Relaxed structures from a DFT study of the aqueous equilibrium [Ni(H2O)6]²⁺ + C2H3N4⁻ ⇌ [Ni(C2H4N4)(OH)(H2O)4]⁺ + H2O; ligand, in any protonation state: 3-amino-1,2,4-triazole

They can include metastable forms and fragments. Learned potentials proposed many of the starting structures.

A dissolved species (2 C, 13 H, 4 N, 1 Ni and 5 O atoms, charge +1, triplet), relaxed in B3LYP-D4 in a continuum of water:
25
pbc="F F F"
Ni -0.83 -0.015 0.516
C 2.039 -1.455 -1.974
N 2.64 -0.245 -1.879
C 1.853 0.397 -1.001
N 2.025 1.718 -0.527
N 0.833 -0.359 -0.589
N 0.956 -1.568 -1.209
H 2.397 -2.266 -2.608
H 2.619 1.735 0.308
H 2.481 2.301 -1.23
O -2.055 0.236 -1.2
O -0.475 2.05 0.519
O -1.122 -2.109 0.385
O -2.591 0.277 1.635
O 0.161 -0.235 2.372
H -2.15 1.173 -1.436
H -1.672 -0.183 -1.989
H -0.44 2.439 1.406
H 0.451 2.137 0.139
H -1.975 -2.368 0.003
H -0.435 -2.302 -0.311
H -3.391 -0.052 1.192
H -2.585 -0.156 2.505
H 0.165 -1.16 2.669
H 1.1 0.008 2.304

A dissolved species (2 C, 13 H, 4 N, 1 Ni and 5 O atoms, charge +1, triplet), relaxed in B3LYP-D4 in a continuum of water:
25
pbc="F F F"
Ni 0.386 0.143 -0.824
C -0.387 1.205 2.011
N -0.298 0.172 1.121
C -0.762 -0.895 1.799
N -0.825 -2.147 1.316
N -1.103 -0.482 3.038
N -0.868 0.861 3.182
H -0.087 2.223 1.771
H -0.745 -2.191 0.273
H -1.382 -2.832 1.817
O -1.275 1.33 -1.446
O -0.412 -1.628 -1.322
O 1.484 1.955 -0.443
O 1.17 0.309 -2.827
O 2.181 -0.883 -0.289
H -1.488 -1.036 3.799
H -1.497 1.218 -2.385
H -2.086 1.096 -0.966
H -1.244 -1.485 -1.796
H 0.912 2.738 -0.397
H 2.124 2.154 -1.145
H 0.873 1.095 -3.313
H 0.83 -0.446 -3.335
H 2.492 -0.635 0.597
H 2.007 -1.837 -0.234

A dissolved species (2 C, 11 H, 4 N, 1 Ni and 4 O atoms, charge +1, triplet), relaxed in B3LYP-D4 in a continuum of water:
22
pbc="F F F"
Ni -0.523 1.056 -0.267
C -0.038 -3.013 -0.138
N 1.298 -2.711 -0.197
C 1.382 -1.351 -0.251
N 2.511 -0.622 -0.273
N 0.143 -0.862 -0.228
N -0.744 -1.919 -0.152
H -0.424 -4.029 -0.089
H 2.366 0.38 -0.483
H 3.38 -1.073 -0.54
O -1.474 2.883 -0.687
O -2.439 0.177 -0.444
O -0.734 1.302 1.79
O 1.221 1.764 -0.75
H 2.075 -3.37 -0.199
H -2.291 3.049 -0.189
H -0.92 3.667 -0.541
H -2.245 -0.778 -0.286
H -3.083 0.44 0.233
H -0.009 1.824 2.172
H -0.712 0.455 2.267
H 1.261 2.73 -0.747

A dissolved species (2 C, 13 H, 4 N, 1 Ni and 5 O atoms, charge +1, triplet), relaxed in B3LYP-D4 in a continuum of water:
25
pbc="F F F"
Ni -0.501 0.974 0.11
C 1.701 -2.063 -1.588
N 1.527 -2.664 -0.369
C 0.838 -1.772 0.402
N 0.483 -1.923 1.69
N 0.613 -0.685 -0.33
N 1.161 -0.876 -1.582
H 2.218 -2.532 -2.423
H 0.451 -2.858 2.083
H -0.166 -1.183 2.032
O -2.292 0.105 -0.691
O 1.22 2.066 0.782
O -1.578 2.817 0.299
O -0.047 1.56 -1.915
O -0.934 0.414 1.984
H 1.85 -3.589 -0.09
H -2.572 -0.651 -0.149
H -2.154 -0.263 -1.579
H 1.223 2.082 1.753
H 2.041 1.608 0.539
H -1.804 2.981 1.229
H -2.432 2.784 -0.161
H 0.53 0.811 -2.197
H 0.507 2.353 -1.971
H -1.884 0.505 2.142

A dissolved species with 12 outer waters (2 C, 37 H, 4 N, 1 Ni and 17 O atoms, charge +1, triplet), relaxed in B3LYP-D4 in a continuum of water:
61
pbc="F F F"
Ni -0.715 -0.197 0.345
C 2.343 -0.811 -2.324
N 2.626 0.5 -2.171
C 1.67 0.916 -1.315
N 1.519 2.225 -0.814
N 0.852 -0.076 -0.969
N 1.286 -1.199 -1.616
H 2.907 -1.488 -2.966
H 2.193 2.405 -0.055
H 1.703 2.913 -1.546
O -2.151 -0.288 -1.23
O -0.862 1.923 0.428
O -0.469 -2.31 0.209
O -2.252 -0.297 1.742
O 0.605 -0.185 2.026
H -2.494 0.612 -1.432
H -1.768 -0.672 -2.062
H -0.741 2.197 1.37
H -0.019 2.212 -0.045
H -1.282 -2.844 0.02
H 0.145 -2.39 -0.553
H -3.121 0.058 1.43
H -2.44 -1.199 2.108
H 0.492 -1.03 2.516
H 1.568 -0.168 1.767
O 5.738 2.963 -0.587
H 5.925 3.905 -0.718
H 5.405 2.639 -1.466
O -2.665 -2.815 2.743
H -1.72 -2.949 2.967
H -2.769 -3.267 1.877
O 0.142 -2.789 2.831
H 0.085 -2.852 1.85
H 0.829 -3.414 3.107
O -3.145 2.241 -0.975
H -2.32 2.363 -0.444
H -3.243 3.031 -1.527
O -2.799 -3.677 0.089
H -3.499 -3.091 -0.291
H -2.927 -4.555 -0.301
O -0.157 2.242 3.059
H -0.865 2.156 3.715
H 0.153 1.321 2.891
O -0.988 -1.572 -3.296
H -1.358 -2.467 -3.351
H -0.145 -1.674 -2.798
O 3.731 2.506 1.18
H 3.907 2.979 2.007
H 4.491 2.717 0.577
O -4.437 -1.693 -0.781
H -4.946 -1.803 -1.599
H -3.624 -1.187 -1.035
O 4.8 1.949 -2.929
H 3.976 1.421 -2.694
H 4.502 2.623 -3.557
O 3.22 -0.155 1.449
H 3.414 -0.566 0.593
H 3.459 0.8 1.339
O -4.652 0.675 0.797
H -4.277 1.314 0.153
H -4.835 -0.125 0.262

A dissolved species with 12 outer waters (2 C, 37 H, 4 N, 1 Ni and 17 O atoms, charge +1, triplet), relaxed in B3LYP-D4 in a continuum of water:
61
pbc="F F F"
Ni -0.445 0.267 -0.466
C -0.773 0.956 2.54
N -0.783 -0.001 1.565
C -0.875 -1.151 2.242
N -0.849 -2.41 1.704
N -0.92 -0.878 3.557
N -0.85 0.47 3.759
H -0.713 2.02 2.327
H -1.035 -2.39 0.695
H -1.419 -3.094 2.2
O -2.151 1.525 -0.611
O -1.492 -1.42 -1.017
O 0.779 1.949 0.037
O 0.025 0.623 -2.507
O 1.374 -0.849 -0.4
H -0.83 -1.561 4.327
H -2.612 1.451 -1.488
H -2.823 1.271 0.068
H -2.37 -1.438 -0.613
H 0.353 2.79 -0.25
H 1.641 1.886 -0.428
H 0.018 1.563 -2.808
H -0.603 0.139 -3.086
H 1.747 -0.889 0.514
H 1.208 -1.774 -0.703
O -3.966 0.793 1.302
H -3.634 0.005 1.761
H -4.82 0.519 0.933
O -1.984 -0.953 -3.496
H -1.991 -1.739 -4.06
H -1.835 -1.258 -2.531
O 0.225 3.251 -3.268
H 1.216 3.314 -3.222
H -0.023 3.516 -4.166
O 4.671 0.599 1.027
H 5.434 0.019 0.879
H 3.998 0.032 1.467
O -0.862 3.993 -0.834
H -0.553 3.878 -1.761
H -1.493 3.251 -0.709
O -0.021 -2.964 5.258
H 0.61 -3.196 4.54
H -0.55 -3.764 5.396
O 3.149 1.123 -1.219
H 2.591 0.316 -1.181
H 3.785 1.007 -0.473
O 2.494 -0.757 2.102
H 2.001 -0.129 2.653
H 2.31 -1.645 2.492
O 0.416 -3.171 -1.488
H -0.424 -2.653 -1.321
H 0.359 -3.948 -0.913
O 1.606 -3.217 2.966
H 2.074 -4.021 2.694
H 0.841 -3.13 2.351
O -3.334 1.349 -3.049
H -4.295 1.237 -3.005
H -2.981 0.474 -3.342
O 2.907 3.258 -2.906
H 3.432 3.091 -3.703
H 3.044 2.464 -2.334
